Relaxed surfaces of TiO2 (Cmcm)

Miller indices refer to the conventional cell with roughly a = 3.7 Å, b = 12.2 Å, c = 12.6 Å. A slab's termination, or an adsorbate's site, needn't be the most stable one. Unless it was free, the lattice is the bulk crystal's, which may come from another functional.

A (001) slab (16 O and 8 Ti atoms), relaxed in r2SCAN:
24
Lattice="3.7383 0 0 1.8691 6.083 0 0 0 25.6115" pbc="T T F"
O 1.869 5.114 7.346
O 1.869 1.286 7.527
O 3.738 2.901 7.588
Ti 3.738 0.81 7.879
Ti 1.869 3.362 7.884
O 3.738 0.68 9.65
O 1.869 3.495 9.69
Ti 3.738 0.815 11.473
O 1.869 1.292 11.536
Ti 1.869 3.294 11.459
O 3.738 2.924 11.848
O 1.869 5.119 11.987
O 3.738 0.964 13.625
O 1.869 3.159 13.763
O 3.738 4.791 14.075
Ti 1.869 5.268 14.139
Ti 3.738 2.789 14.152
O 3.738 2.588 15.922
O 1.869 5.403 15.961
Ti 3.738 2.721 17.727
Ti 1.869 5.273 17.733
O 1.869 3.182 18.024
O 3.738 4.797 18.085
O 3.738 0.969 18.266
